Relaxed point defects in ZnIn2SnAs4 (I-42m)

Each is one defect in a periodic cell, named by the atoms that it adds and removes. Nearby atoms may have rearranged, and its site needn't be the most stable one. Unless it was free, the lattice is the bulk crystal's, which may come from another functional.

One interstitial Cl atom (As24ClIn12Sn6Zn6, charge -1), relaxed in r2SCAN+rVV10:
49
Lattice="2.9777 -8.9332 -5.9819 2.9777 8.9332 -5.9819 8.9332 -2.9777 5.9819" pbc="T T T"
In 8.95 -0.02 -8.96
In 5.96 2.969 -8.971
In 6.006 -2.938 -8.924
As 4.401 1.58 -7.379
As 4.405 -4.43 -7.313
As 7.539 -1.521 -7.343
Zn 3.007 -8.908 -5.969
Zn 3.007 -2.992 -5.953
Zn 8.965 -2.979 -5.985
Sn 5.94 0.015 -5.967
Sn 11.905 -0.017 -5.964
Zn 8.911 2.947 -5.999
Sn 5.97 -5.941 -5.929
As 7.498 1.547 -4.554
As 4.544 4.43 -4.556
As 4.431 -7.519 -4.525
As 7.541 -4.371 -4.544
As 13.491 -4.281 -4.519
As 10.35 -1.565 -4.537
As 4.395 -1.538 -4.537
In 8.912 -5.959 -2.993
In 5.986 -2.943 -3.015
In 11.92 -2.938 -2.967
In 2.924 -0.033 -2.982
In 8.919 -0.005 -3.025
In 5.986 2.976 -2.978
As 10.515 -4.576 -1.451
As 4.578 -4.531 -1.475
As 4.481 1.443 -1.461
As 10.47 1.45 -1.546
As 7.373 4.562 -1.451
As 10.457 -10.524 -1.401
As 7.385 -7.396 -1.417
As 1.419 -1.467 -1.4
As 7.392 -1.42 -1.424
Zn 5.917 0.037 -0.058
Sn 8.919 -3.064 -0.044
Sn 3.059 -2.985 -0.016
Zn 11.888 0.025 0.009
Sn 8.94 3.024 0
As 10.497 -7.389 1.426
As 7.34 -4.554 1.398
As 10.414 -1.561 1.412
As 4.559 -1.393 1.412
As 7.262 1.449 1.387
Cl 10.451 1.47 1.533
In 8.932 -5.948 2.936
In 5.948 -2.975 2.963
In 8.843 -0.024 2.993

One interstitial Cl atom (As24ClIn12Sn6Zn6, charge +1), loosely relaxed in r2SCAN+rVV10:
49
Lattice="2.9777 -8.9332 -5.9819 2.9777 8.9332 -5.9819 8.9332 -2.9777 5.9819" pbc="T T T"
In 5.967 -3.044 -9
As 7.472 -1.536 -7.458
As 4.437 -4.407 -7.354
As 4.375 1.588 -7.413
Zn 8.94 -2.907 -6.062
Sn 5.951 0.027 -6.018
Sn 11.939 -0.016 -5.953
Sn 6.001 -5.956 -5.948
Zn 3.015 8.85 -5.908
As 4.414 -7.51 -4.557
As 7.673 -4.472 -4.599
As 4.545 -1.702 -4.631
As 10.352 -1.561 -4.557
As 7.523 1.541 -4.571
As 4.431 4.418 -4.612
As 13.464 -4.434 -4.516
In 3.076 -0.279 -3.068
In 5.985 3.013 -3.064
In 5.966 -8.955 -3.027
In 2.993 -5.965 -2.984
In 6.082 -3.072 -3.037
In 11.931 -2.956 -3.012
In 8.934 0 -2.998
In 11.879 2.95 -2.966
In 8.961 -5.949 -2.798
As 4.366 1.509 -1.667
As 7.355 4.739 -1.644
As 4.577 -4.545 -1.462
As 7.371 -1.437 -1.466
As 7.374 -7.442 -1.405
As 10.551 -4.497 -1.394
As 1.431 -1.46 -1.433
As 10.403 1.465 -1.389
As 10.451 -10.628 -1.337
Zn 5.73 0.043 -0.341
Sn 8.883 3.249 -0.182
Zn 5.958 -5.97 -0.016
Zn 11.879 -5.995 0.018
Sn 3.026 -2.977 -0.044
Sn 8.939 -2.977 -0.01
Zn 11.893 0.047 0.002
As 6.872 1.95 0.954
As 4.554 -1.321 1.31
Cl 8.408 0.275 1.291
As 7.403 -4.556 1.389
As 10.691 -1.63 1.406
As 10.483 -7.386 1.464
In 6.016 -2.868 2.796
In 9.448 -0.551 3.469

One interstitial Cl atom (As24ClIn12Sn6Zn6, atomic moments summing to 0.6 μB), relaxed in r2SCAN+rVV10:
49
Lattice="2.9777 -8.9332 -5.9819 2.9777 8.9332 -5.9819 8.9332 -2.9777 5.9819" pbc="T T T"
In 5.958 2.977 -8.967
In 5.984 -2.911 -8.893
In 8.955 -0.003 -8.949
As 4.397 1.584 -7.391
As 4.416 -4.437 -7.303
As 7.537 -1.504 -7.34
Zn 3.003 -8.907 -5.962
Zn 8.948 -2.975 -5.98
Sn 5.934 0.027 -5.969
Sn 11.891 -0.003 -5.951
Zn 8.905 2.964 -6.003
Sn 5.969 -5.955 -5.908
Zn 3.005 -2.994 -5.95
As 7.476 1.578 -4.564
As 4.494 4.466 -4.552
As 4.42 -7.527 -4.516
As 7.563 -4.405 -4.535
As 13.469 -4.287 -4.533
As 4.422 -1.563 -4.545
As 10.329 -1.551 -4.539
In 8.959 -5.966 -2.971
In 6.003 -2.966 -3.013
In 11.905 -2.924 -2.98
In 2.965 -0.062 -2.982
In 8.9 0.02 -3.039
In 5.938 2.966 -2.976
As 10.465 1.464 -1.564
As 4.562 -4.518 -1.466
As 7.333 4.574 -1.472
As 10.429 -10.528 -1.384
As 7.392 -7.378 -1.418
As 10.538 -4.565 -1.444
As 1.404 -1.444 -1.412
As 7.406 -1.433 -1.434
As 4.494 1.422 -1.428
Zn 5.953 0.002 -0.058
Sn 8.933 3.056 -0.055
Sn 8.925 -3.069 -0.04
Sn 3.039 -2.952 -0.039
Zn 11.867 0.023 -0.024
As 10.503 -7.388 1.423
As 7.341 -4.553 1.396
As 10.447 -1.588 1.416
As 4.557 -1.391 1.423
As 7.327 1.423 1.391
Cl 10.447 1.442 1.516
In 8.942 -5.94 2.919
In 5.946 -2.985 2.961
In 8.905 -0.094 3.041
